Relaxed surfaces of TaGd7AlV7O32 (Fmm2)

Miller indices refer to the conventional cell with roughly a = 14.3 Å, b = 14.3 Å, c = 12.6 Å. A slab's termination, or an adsorbate's site, needn't be the most stable one. Unless it was free, the lattice is the bulk crystal's, which may come from another functional.

A (100) slab (2 Al, 14 Gd, 64 O, 2 Ta and 14 V atoms, net moment 14 μB), relaxed in r2SCAN with the first 40 atoms held:
96
Lattice="9.5224 0 0 1.1651 9.4508 0 0 0 28.9354" pbc="T T F"
Gd 9.467 0.063 12.813
O 7.216 0.645 12.813
O 2.115 1.175 12.813
V 3.802 1.288 12.813
Al 7.421 2.376 12.813
O 9.165 2.368 12.813
O 4.129 3.008 12.813
Gd 1.53 3.507 12.813
Ta 5.445 4.611 12.813
O 3.116 5.318 12.813
O 7.197 5.721 12.813
V 8.944 5.835 12.813
V 3.31 7.026 12.813
O 5.028 7.009 12.813
O 9.263 7.495 12.813
Gd 7.019 8.362 12.813
O 6.538 3.375 14.009
O 4.466 0.438 14.12
O 9.706 5.072 14.12
O 2.586 7.844 14.127
O 4.997 5.118 14.808
O 1.975 3.179 15.067
O 7.291 7.88 15.067
O 9.238 0.321 15.223
V 4.328 5.874 16.234
Gd 6.42 3.508 16.294
O 2.422 0.665 16.372
O 6.815 1.097 16.387
V 2.683 2.35 16.372
O 4.387 2.403 16.372
O 8.765 2.821 16.387
Gd 0.594 4.712 16.372
O 7.766 5.391 16.372
O 2.637 5.822 16.357
V 8.027 7.075 16.372
O 9.731 7.128 16.372
O 4.586 7.546 16.357
Gd 5.938 9.438 16.372
V 8.507 1.148 16.51
Gd 2.242 8.233 16.45
O 9.227 0.334 7.941
O 1.913 3.255 7.938
O 7.222 7.95 7.938
O 5.044 5.064 8.213
O 2.455 0.651 9.038
O 9.741 7.094 9.038
V 2.663 2.376 9.132
O 4.394 2.396 9.108
O 7.772 5.383 9.108
V 8.004 7.099 9.132
O 6.766 1.156 9.165
V 8.5 1.156 9.173
O 8.712 2.877 9.165
Gd 0.593 4.693 9.273
O 2.599 5.866 9.271
O 4.548 7.589 9.271
Gd 2.191 8.29 9.309
Gd 5.957 9.436 9.273
Gd 6.389 3.544 9.425
V 4.305 5.9 9.423
O 9.224 0.337 10.514
O 1.97 3.136 10.519
O 7.334 7.879 10.519
O 5.001 5.113 10.866
O 4.464 0.434 11.498
O 9.71 5.073 11.498
O 2.57 7.862 11.51
O 6.546 3.366 11.62
O 5.066 5.04 17.536
O 1.971 3.177 17.683
O 7.293 7.883 17.683
O 9.207 0.356 17.878
O 4.479 0.391 18.625
O 6.87 3 18.622
O 9.751 5.053 18.625
O 2.395 8.06 18.732
Ta 1.271 9.332 19.847
O 1.927 1.013 19.852
Gd 1.657 3.65 19.914
Gd 5.293 4.783 19.86
O 9.446 7.663 19.852
Gd 6.862 8.253 19.914
V 3.665 1.136 19.956
V 7.526 2.258 20.032
V 9.111 5.952 19.956
O 7.447 0.486 20.148
O 9.294 2.119 20.148
O 3.903 2.849 20.057
O 3.027 5.407 20.086
O 7.383 5.925 20.057
O 4.951 7.108 20.086
Al 3.188 7.163 20.093
O 2.157 8.329 21.124
O 4.388 0.321 21.196
O 6.752 3.133 21.19
O 9.832 5.135 21.196

A (110) slab (3 Al, 21 Gd, 96 O, 3 Ta and 21 V atoms, net moment 21 μB), relaxed in r2SCAN with the first 56 atoms held:
144
Lattice="10.0775 0 0 0 12.6159 0 0 0 30.3858" pbc="T T F"
Gd 2.459 1.625 12.618
V 7.648 1.553 12.578
Gd 7.622 4.694 12.605
V 2.416 11.083 12.576
Gd 2.569 7.933 12.729
Gd 7.484 11.002 12.742
V 2.612 4.775 12.771
V 7.457 7.861 12.769
O 6.701 0.521 13.524
O 8.525 2.63 13.549
O 3.326 12.187 13.487
O 1.604 3.693 13.603
O 8.427 8.938 13.648
O 1.582 10.001 13.582
O 6.478 6.789 13.746
O 3.619 5.784 13.78
O 0.918 1.106 14.267
O 4.1 2.145 14.263
O 5.932 4.388 14.291
O 9.132 5.235 14.282
O 0.918 7.414 14.266
O 4.183 8.11 14.346
O 5.949 10.605 14.274
O 9.158 11.543 14.256
V 10.067 0.017 15.193
V 5.028 3.238 15.193
Gd 10.067 3.171 15.193
V 10.067 6.325 15.193
Ta 5.028 6.461 15.193
Al 5.028 9.444 15.193
Gd 10.067 9.479 15.193
Gd 5.028 12.532 15.193
O 5.873 8.11 16.04
O 9.138 1.106 16.119
O 5.956 2.145 16.123
O 4.125 4.388 16.094
O 0.924 5.235 16.104
O 9.139 7.414 16.119
O 4.107 10.605 16.112
O 0.898 11.543 16.13
O 6.438 5.784 16.605
O 3.579 6.789 16.639
O 1.63 8.938 16.738
O 1.531 2.63 16.836
O 8.453 3.693 16.783
O 8.474 10.001 16.804
O 3.356 0.521 16.862
O 6.73 12.187 16.899
V 7.445 4.775 17.614
V 2.599 7.861 17.617
Gd 2.572 11.002 17.644
Gd 7.487 7.933 17.657
V 2.408 1.553 17.807
Gd 7.597 1.625 17.767
Gd 2.435 4.694 17.781
V 7.64 11.083 17.81
Gd 7.75 1.611 7.983
Gd 2.382 5.917 8.1
O 6.749 3.346 8.315
O 3.447 8.018 8.409
O 3.472 2.422 8.481
O 9.262 9.186 8.477
O 1.38 0.406 8.596
O 0.869 7.251 8.653
O 6.623 10.211 8.692
O 8.667 12.146 8.813
O 2.664 9.188 8.871
O 1.031 4.542 9.126
O 4.243 5.268 9.087
O 3.894 12.076 9.079
O 9.385 1.954 9.248
V 8.233 10.393 9.158
O 6.074 7.437 9.326
O 6.205 0.951 9.364
V 2.822 1.213 9.359
V 0.873 9.019 9.418
O 0.608 10.873 9.748
Gd 5.315 3.273 9.881
Gd 4.829 9.346 9.897
Ta 0.143 0.056 9.974
Al 0.236 3.232 10.019
V 5.131 6.361 10.14
V 5.062 0.009 10.176
Gd 10.052 6.216 10.445
O 1.409 1.947 10.584
O 8.326 10.241 10.802
O 4.043 1.245 10.941
O 6.058 5.202 11.001
O 0.854 8.402 11.005
O 9.338 4.19 11.121
O 4.119 7.368 11.089
O 5.682 11.403 11.129
O 8.685 0.499 11.612
O 6.685 2.632 11.68
O 3.349 10.003 11.669
O 1.441 12.249 11.667
O 3.47 3.766 11.759
O 8.345 6.77 11.785
O 1.71 5.922 11.859
O 6.424 8.829 11.901
O 8.346 5.922 18.527
O 3.632 8.829 18.485
O 6.586 3.766 18.627
O 1.711 6.77 18.601
O 3.371 2.632 18.705
O 6.707 10.003 18.717
O 8.615 12.249 18.719
O 1.371 0.499 18.774
O 0.718 4.19 19.265
O 5.937 7.368 19.297
O 4.374 11.403 19.257
O 6.013 1.245 19.445
O 3.998 5.202 19.385
O 9.202 8.402 19.381
O 1.73 10.241 19.584
O 8.647 1.947 19.802
Gd 0.004 6.216 19.941
V 4.994 0.009 20.21
V 4.925 6.361 20.245
Ta 9.913 0.056 20.411
Al 9.82 3.232 20.367
Gd 4.741 3.273 20.505
Gd 5.228 9.346 20.489
O 9.449 10.873 20.638
O 3.851 0.951 21.022
V 7.235 1.213 21.026
V 9.183 9.019 20.967
O 0.671 1.954 21.137
O 3.982 7.437 21.06
V 1.823 10.393 21.228
O 9.025 4.542 21.26
O 5.813 5.268 21.299
O 6.162 12.076 21.307
O 7.392 9.188 21.514
O 1.39 12.146 21.573
O 9.187 7.251 21.732
O 3.433 10.211 21.694
O 8.677 0.406 21.789
O 6.584 2.422 21.905
O 0.794 9.186 21.909
O 6.61 8.018 21.977
O 3.307 3.346 22.071
Gd 7.674 5.917 22.285
Gd 2.306 1.611 22.403

A (010) slab (2 Al, 14 Gd, 64 O, 2 Ta and 14 V atoms, net moment 14 μB), relaxed in r2SCAN with the first 40 atoms held:
96
Lattice="9.5111 0 0 1.1439 9.4421 0 0 0 28.9001" pbc="T T F"
O 7.105 0.734 12.776
O 2.088 1.277 12.776
V 3.784 1.305 12.776
V 7.364 2.423 12.776
O 9.072 2.477 12.776
O 4.181 3.006 12.776
Gd 1.644 3.629 12.776
Ta 5.226 4.835 12.776
O 3.237 5.276 12.776
O 7.168 5.652 12.776
V 8.904 5.843 12.776
O 5.028 6.863 12.776
Al 3.248 7.068 12.776
O 9.136 7.523 12.776
Gd 6.855 8.246 12.776
Gd 1.2 9.379 12.776
O 4.409 0.413 14.077
O 6.601 3.284 14.052
O 9.714 5.115 14.077
O 2.478 7.937 14.077
O 5.008 5.081 14.823
O 1.93 3.188 15.031
O 7.258 7.909 15.031
O 9.165 0.39 15.138
V 4.297 5.884 16.208
Gd 2.214 8.234 16.245
Gd 4.744 0.013 16.342
V 2.652 2.373 16.342
O 4.352 2.423 16.324
Gd 10.071 4.734 16.342
O 7.726 5.413 16.324
O 2.605 5.823 16.273
V 7.98 7.094 16.342
O 4.561 7.556 16.273
O 2.399 0.692 16.361
O 6.789 1.102 16.412
O 8.745 2.835 16.412
Gd 6.398 3.513 16.44
O 9.68 7.144 16.361
V 8.481 1.162 16.477
O 9.199 0.353 7.933
O 1.873 3.265 7.907
O 7.188 7.975 7.907
O 5.006 5.084 8.11
O 2.429 0.678 9.03
O 9.689 7.112 9.03
O 6.719 1.189 9.096
V 8.46 1.187 9.14
V 2.628 2.398 9.105
O 4.358 2.422 9.065
O 8.666 2.915 9.096
O 7.726 5.407 9.065
V 7.958 7.121 9.105
Gd 4.761 0.012 9.231
Gd 10.07 4.717 9.231
O 2.571 5.868 9.224
O 4.521 7.596 9.224
Gd 6.353 3.563 9.299
V 4.275 5.908 9.336
Gd 2.159 8.297 9.371
O 9.136 0.424 10.528
O 1.941 3.171 10.494
O 7.274 7.896 10.494
O 5.004 5.086 10.75
O 4.417 0.417 11.468
O 6.576 3.312 11.518
O 9.71 5.108 11.468
O 2.473 7.942 11.483
O 4.994 5.097 17.538
O 1.932 3.207 17.653
O 7.239 7.91 17.653
O 9.228 0.319 17.824
O 4.505 0.48 18.592
O 6.768 3.096 18.604
O 9.636 5.027 18.592
O 2.448 7.971 18.634
Ta 9.471 0.046 19.778
O 1.908 0.976 19.756
O 9.457 7.666 19.756
V 3.631 1.188 19.91
Gd 1.482 3.567 19.868
Gd 5.512 4.513 19.929
V 9.039 5.981 19.91
Gd 6.935 8.399 19.868
O 3.728 2.92 20.036
O 7.308 6.092 20.036
O 7.507 0.481 20.104
O 9.274 2.048 20.104
Al 7.472 2.301 20.053
O 2.786 5.602 20.133
V 3.073 7.265 20.073
O 4.758 7.35 20.133
O 2.071 8.395 21.087
O 4.396 0.419 21.153
O 6.61 3.274 21.175
O 9.71 5.128 21.153

A (120) slab (4 Al, 28 Gd, 128 O, 4 Ta and 28 V atoms, net moment 28 μB), relaxed in r2SCAN with the first 104 atoms held:
192
Lattice="12.6159 0 0 6.308 15.9238 0 0 0 30.6563" pbc="T T F"
V 14.169 7.928 11.922
V 3.238 0.027 12.042
Ta 6.461 0.027 12.042
Al 9.444 0.027 12.042
Gd 12.532 0.027 12.042
Gd 4.694 7.945 11.955
Gd 11.002 8.032 12.129
V 7.861 8.049 12.162
O 7.414 4.219 12.464
O 13.722 4.219 12.464
O 10.001 12.199 12.466
O 16.309 12.172 12.48
O 15.246 6.789 12.565
O 8.453 14.776 12.631
O 14.418 14.881 12.578
O 8.938 6.852 12.69
O 12.092 14.167 12.936
O 11.543 5.965 13.035
O 5.235 5.982 13.068
O 13.137 8.528 13.118
O 5.879 13.796 13.121
O 4.388 0.599 13.183
O 10.605 0.61 13.205
O 6.789 8.669 13.4
Gd 3.171 4.807 13.636
V 6.325 4.807 13.636
Gd 9.479 4.807 13.636
V 12.633 4.807 13.636
Gd 14.241 12.838 13.601
V 11.083 12.892 13.574
V 17.391 12.645 13.698
Gd 7.933 12.699 13.671
O 6.789 0.944 13.873
O 4.388 9.015 14.09
O 10.605 9.004 14.068
O 0.521 1.085 14.154
O 5.235 3.632 14.205
O 11.543 3.648 14.238
O 12.187 11.741 14.151
O 5.784 11.371 14.337
O 8.938 2.762 14.583
O 14.761 10.761 14.642
O 2.63 2.824 14.708
O 8.11 10.656 14.695
O 7.414 5.394 14.809
O 13.722 5.394 14.809
O 16.309 13.338 14.806
O 10.001 13.365 14.793
V 7.861 1.564 15.11
Gd 11.002 1.581 15.144
Ta 6.461 9.587 15.231
Al 9.444 9.587 15.231
Gd 12.532 9.587 15.231
V 15.853 9.587 15.231
Gd 4.694 1.668 15.318
V 1.553 1.685 15.351
O 3.693 5.835 15.655
O 10.001 5.808 15.669
O 7.414 13.779 15.653
O 13.722 13.779 15.653
O 8.938 0.425 15.754
O 14.761 8.412 15.819
O 8.11 8.517 15.767
O 2.63 0.488 15.878
O 5.784 7.803 16.125
O 11.543 15.525 16.224
O 6.829 2.164 16.307
O 12.187 7.432 16.31
O 17.851 15.542 16.257
O 4.388 10.158 16.372
O 10.605 10.169 16.394
O 13.097 2.305 16.589
V 4.775 6.528 16.763
Gd 7.933 6.474 16.79
V 6.325 14.366 16.825
Gd 9.479 14.366 16.825
V 12.633 14.366 16.825
Gd 15.787 14.366 16.825
V 11.083 6.281 16.887
Gd 14.241 6.335 16.86
O 6.789 10.504 17.061
O 4.297 2.64 17.256
O 10.696 2.651 17.278
O 5.879 5.377 17.34
O 13.137 10.645 17.343
O 5.235 13.191 17.393
O 11.543 13.208 17.426
O 12.092 5.006 17.526
O 8.453 4.397 17.831
O 8.938 12.322 17.772
O 1.802 4.292 17.883
O 15.246 12.384 17.896
O 3.693 7.001 17.982
O 10.001 6.974 17.995
O 7.414 14.954 17.998
O 13.722 14.954 17.998
V 7.861 11.124 18.299
Gd 11.002 11.141 18.333
Al 3.136 3.222 18.42
Gd 6.224 3.222 18.42
V 9.546 3.222 18.42
Ta 12.769 3.222 18.42
Gd 4.694 11.228 18.506
V 14.169 11.245 18.54
O 4.346 6.079 7.673
O 11.29 6.018 7.785
O 8.478 7.183 8.188
O 14.005 7.265 8.257
V 9.724 6.251 8.735
Al 2.995 6.437 8.705
Gd 5.997 6.33 8.898
Ta 12.697 6.244 9.099
O 13.875 10.797 9.244
O 8.912 4.886 9.319
O 14.436 5.165 9.281
O 7.567 10.714 9.264
O 10.007 2.405 9.407
O 3.715 2.573 9.354
O 5.139 12.179 9.689
O 11.415 12.214 9.725
O 6.004 4.194 9.775
O 12.14 4.403 9.821
O 4.106 7.016 10.011
O 10.707 6.958 9.996
V 6.345 11.195 10.331
V 12.646 11.221 10.322
V 11.071 3.126 10.428
V 4.802 3.106 10.462
Gd 8.002 3.12 10.525
Gd 1.671 3.273 10.466
Gd 9.497 11.148 10.491
Gd 15.803 11.191 10.49
O 13.042 7.217 10.809
O 12.322 2.052 10.905
O 11.581 9.947 10.901
O 5.257 9.961 10.944
O 6.814 7.416 10.984
O 17.048 15.378 11.019
O 11.004 15.466 11.041
O 5.846 1.887 11.174
O 8.051 0.919 11.262
O 2.183 1.158 11.372
O 15.226 9.149 11.384
O 8.944 9.194 11.523
O 7.424 11.883 11.54
O 13.71 11.909 11.539
O 3.724 3.834 11.588
O 9.995 3.607 11.696
O 8.452 2.021 18.95
O 1.834 2.128 18.931
O 7.369 7.421 18.868
O 13.675 7.444 18.866
O 9.993 15.28 18.911
O 16.316 15.304 18.91
O 8.96 10.022 19.016
O 15.356 10.135 19.227
O 12.069 1.52 19.31
O 6.769 11.725 19.403
O 5.876 1.235 19.543
O 4.285 3.877 19.549
O 5.207 9.237 19.549
O 10.673 3.837 19.556
O 11.47 9.233 19.612
O 13.057 11.849 19.6
Gd 7.894 0.082 19.944
Gd 1.654 0.184 19.888
V 11.052 0.217 20.023
Gd 9.413 7.952 20.009
Gd 15.717 7.986 19.991
V 4.772 0.012 20.131
V 6.317 8.034 20.099
V 12.619 8.04 20.107
O 13.097 4.071 20.223
O 6.859 4.137 20.467
O 5.147 6.91 20.742
O 11.482 6.874 20.731
O 18.592 15.209 20.69
O 12.275 14.936 20.772
O 9.88 0.655 21.13
O 2.587 5.995 21.108
O 3.559 0.542 21.177
O 8.949 6.045 21.191
O 7.446 8.591 21.173
O 13.749 8.577 21.188
Gd 4.711 4.784 21.433
Gd 10.971 4.821 21.523
V 14.172 4.675 21.551
V 7.861 4.759 21.739
O 2.715 3.631 22.124
O 9.093 3.733 22.293
O 12.954 5.01 22.668
O 6.64 5.141 22.822
